Relaxed surfaces of TeSZn2 (I-42d)

Miller indices refer to the conventional cell with roughly a = 5.8 Å, c = 11.5 Å. A slab's termination, or an adsorbate's site, needn't be the most stable one. Unless it was free, the lattice is the bulk crystal's, which may come from another functional.

A (102) slab with H added as an adsorbate (1 H, 8 S, 8 Te and 16 Zn atoms, net moment 1 μB), relaxed in RPBE with the first 16 atoms held:
33
Lattice="5.8896 0 0 0 16.6209 0 0 0 20.8148" pbc="T T F"
Te 5.822 12.396 5.731
Te 5.878 16.595 5.723
S 0 4.22 6.029
S 5.827 8.327 6.032
Zn 4.77 2.244 6.455
Zn 4.897 6.255 6.5
Zn 4.635 10.228 6.638
Zn 4.52 14.524 6.615
Zn 1.356 8.467 7.915
Zn 1.511 12.448 7.908
Zn 1.327 16.433 8.039
Zn 1.151 4.148 8.078
Te 2.83 6.24 8.108
S 2.822 10.39 8.122
Te 2.829 2.05 8.209
S 2.823 14.508 8.225
S 5.782 0.001 10.081
Te 5.776 12.446 10.098
S 5.768 4.089 10.174
Zn 4.405 6.109 10.294
Te 5.844 8.312 10.292
Zn 4.033 10.291 10.26
Zn 4.291 14.666 10.259
Zn 4.46 2.024 10.381
Zn 1.698 4.063 11.604
Zn 1.579 16.58 11.679
Zn 1.847 12.389 11.84
S 2.768 6.109 12.091
S 2.991 10.484 12.341
Te 2.93 2.045 12.609
Te 2.982 14.608 12.6
Zn 1.323 8.833 12.671
H 3.545 5.642 13.098

A (102) slab with H added as an adsorbate (1 H, 8 S, 8 Te and 16 Zn atoms, net moment 1 μB), relaxed in RPBE with the first 16 atoms held:
33
Lattice="5.8896 0 0 0 16.6209 0 0 0 20.8148" pbc="T T F"
Te 5.822 12.396 5.731
Te 5.878 16.595 5.723
S 0 4.22 6.029
S 5.827 8.327 6.032
Zn 4.77 2.244 6.455
Zn 4.897 6.255 6.5
Zn 4.635 10.228 6.638
Zn 4.52 14.524 6.615
Zn 1.356 8.467 7.915
Zn 1.511 12.448 7.908
Zn 1.327 16.433 8.039
Zn 1.151 4.148 8.078
Te 2.83 6.24 8.108
S 2.822 10.39 8.122
Te 2.829 2.05 8.209
S 2.823 14.508 8.225
S 5.778 0.006 10.072
Zn 4.139 10.262 10.144
Te 5.747 12.472 10.087
S 5.784 4.121 10.179
Zn 4.277 14.729 10.247
Te 5.854 8.276 10.303
Zn 4.472 2.094 10.392
Zn 4.276 6.105 10.41
Zn 1.582 0.025 11.666
Zn 1.714 4.186 11.652
Zn 1.806 12.516 11.798
S 2.741 10.386 12.128
S 2.967 5.976 12.345
Te 2.922 2.058 12.587
Te 2.989 14.629 12.615
Zn 1.406 7.732 12.655
H 3.748 10.732 12.967

A (102) slab with H added as an adsorbate (1 H, 8 S, 8 Te and 16 Zn atoms, net moment 1 μB), relaxed in RPBE with the first 16 atoms held:
33
Lattice="5.8896 0 0 0 16.6209 0 0 0 20.8148" pbc="T T F"
Te 5.822 12.396 5.731
Te 5.878 16.595 5.723
S 0 4.22 6.029
S 5.827 8.327 6.032
Zn 4.77 2.244 6.455
Zn 4.897 6.255 6.5
Zn 4.635 10.228 6.638
Zn 4.52 14.524 6.615
Zn 1.356 8.467 7.915
Zn 1.511 12.448 7.908
Zn 1.327 16.433 8.039
Zn 1.151 4.148 8.078
Te 2.83 6.24 8.108
S 2.822 10.39 8.122
Te 2.829 2.05 8.209
S 2.823 14.508 8.225
S 0.03 0.005 10.088
S 5.787 4.095 10.206
Te 5.741 8.296 10.218
Te 5.691 12.55 10.172
Zn 4.273 14.917 10.165
Zn 4.036 10.411 10.271
Zn 4.506 2.002 10.419
Zn 4.313 6.012 10.406
H 3.123 15.277 11.298
Zn 1.726 4.127 11.701
Zn 1.922 8.171 11.829
Zn 1.739 16.238 11.8
S 2.873 6.101 12.276
S 2.87 10.266 12.32
Zn 1.497 12.097 12.257
Te 2.923 1.932 12.586
Te 0.756 14.257 13.477

A (102) slab with H added as an adsorbate (1 H, 8 S, 8 Te and 16 Zn atoms, net moment 1 μB), relaxed in RPBE with the first 16 atoms held:
33
Lattice="5.8896 0 0 0 16.6209 0 0 0 20.8148" pbc="T T F"
Te 5.822 12.396 5.731
Te 5.878 16.595 5.723
S 0 4.22 6.029
S 5.827 8.327 6.032
Zn 4.77 2.244 6.455
Zn 4.897 6.255 6.5
Zn 4.635 10.228 6.638
Zn 4.52 14.524 6.615
Zn 1.356 8.467 7.915
Zn 1.511 12.448 7.908
Zn 1.327 16.433 8.039
Zn 1.151 4.148 8.078
Te 2.83 6.24 8.108
S 2.822 10.39 8.122
Te 2.829 2.05 8.209
S 2.823 14.508 8.225
S 5.699 16.595 10.041
Te 5.769 12.48 10.102
S 5.823 4.145 10.207
Te 5.79 8.304 10.198
Zn 4.102 10.382 10.23
Zn 4.205 14.697 10.246
Zn 4.46 2.078 10.414
Zn 4.336 6.074 10.39
Zn 1.746 4.403 11.677
Zn 1.969 8.327 11.799
Zn 1.816 12.262 11.85
Zn 1.197 16.354 11.903
S 2.932 6.296 12.278
S 2.972 10.332 12.294
Te 2.921 14.513 12.591
H 1.513 1.124 12.725
Te 3.198 2.487 12.74

A (102) slab with H added as an adsorbate (1 H, 8 S, 8 Te and 16 Zn atoms), relaxed in RPBE with the first 16 atoms held:
33
Lattice="5.8896 0 0 0 16.6209 0 0 0 20.8148" pbc="T T F"
Te 5.822 12.396 5.731
Te 5.878 16.595 5.723
S 0 4.22 6.029
S 5.827 8.327 6.032
Zn 4.77 2.244 6.455
Zn 4.897 6.255 6.5
Zn 4.635 10.228 6.638
Zn 4.52 14.524 6.615
Zn 1.356 8.467 7.915
Zn 1.511 12.448 7.908
Zn 1.327 16.433 8.039
Zn 1.151 4.148 8.078
Te 2.83 6.24 8.108
S 2.822 10.39 8.122
Te 2.829 2.05 8.209
S 2.823 14.508 8.225
Te 5.792 12.452 10.126
S 5.755 16.583 10.105
S 5.767 4.147 10.223
Te 5.805 8.291 10.229
Zn 4.091 10.364 10.232
Zn 4.235 14.645 10.246
Zn 4.554 2.053 10.297
Zn 4.289 6.099 10.389
Zn 1.657 4.599 11.666
Zn 1.515 16.311 11.705
Zn 1.955 8.328 11.872
Zn 1.812 12.224 11.898
S 3.004 10.313 12.331
Te 2.718 2.109 12.384
S 2.972 6.296 12.377
Te 2.996 14.453 12.668
H 3.732 2.009 13.761

A (102) slab with H added as an adsorbate (1 H, 8 S, 8 Te and 16 Zn atoms, net moment 1 μB), relaxed in RPBE with the first 16 atoms held:
33
Lattice="5.8896 0 0 0 16.6209 0 0 0 20.8148" pbc="T T F"
Te 5.822 12.396 5.731
Te 5.878 16.595 5.723
S 0 4.22 6.029
S 5.827 8.327 6.032
Zn 4.77 2.244 6.455
Zn 4.897 6.255 6.5
Zn 4.635 10.228 6.638
Zn 4.52 14.524 6.615
Zn 1.356 8.467 7.915
Zn 1.511 12.448 7.908
Zn 1.327 16.433 8.039
Zn 1.151 4.148 8.078
Te 2.83 6.24 8.108
S 2.822 10.39 8.122
Te 2.829 2.05 8.209
S 2.823 14.508 8.225
S 5.704 16.604 10.024
Te 5.781 12.481 10.111
S 5.819 4.145 10.205
Te 5.787 8.301 10.205
Zn 4.102 10.392 10.237
Zn 4.228 14.697 10.261
Zn 4.502 2.072 10.363
Zn 4.328 6.078 10.388
Zn 1.726 4.394 11.68
Zn 1.469 16.532 11.728
Zn 1.963 8.313 11.812
Zn 1.823 12.281 11.881
S 2.925 6.264 12.289
S 2.968 10.321 12.297
Te 2.962 14.526 12.617
Te 3.111 2.34 12.68
H 4.283 3.511 13.286

A (102) slab (8 S, 8 Te and 16 Zn atoms), relaxed in RPBE with the first 16 atoms held:
32
Lattice="5.8896 0 0 0 16.6209 0 0 0 20.8148" pbc="T T F"
Te 5.822 12.396 5.731
Te 5.878 16.595 5.723
S 0 4.22 6.029
S 5.827 8.327 6.032
Zn 4.77 2.244 6.455
Zn 4.897 6.255 6.5
Zn 4.635 10.228 6.638
Zn 4.52 14.524 6.615
Zn 1.356 8.467 7.915
Zn 1.511 12.448 7.908
Zn 1.327 16.433 8.039
Zn 1.151 4.148 8.078
Te 2.83 6.24 8.108
S 2.822 10.39 8.122
Te 2.829 2.05 8.209
S 2.823 14.508 8.225
S 5.765 0.009 10.088
Te 5.772 12.466 10.104
S 5.765 4.128 10.191
Te 5.774 8.277 10.205
Zn 4.094 10.367 10.237
Zn 4.272 14.703 10.275
Zn 4.455 2.07 10.406
Zn 4.298 6.051 10.399
Zn 1.574 -0.001 11.695
Zn 1.689 4.297 11.673
Zn 1.952 8.267 11.814
Zn 1.822 12.275 11.86
S 2.882 6.194 12.282
S 2.945 10.3 12.287
Te 2.875 2.127 12.58
Te 2.928 14.547 12.588
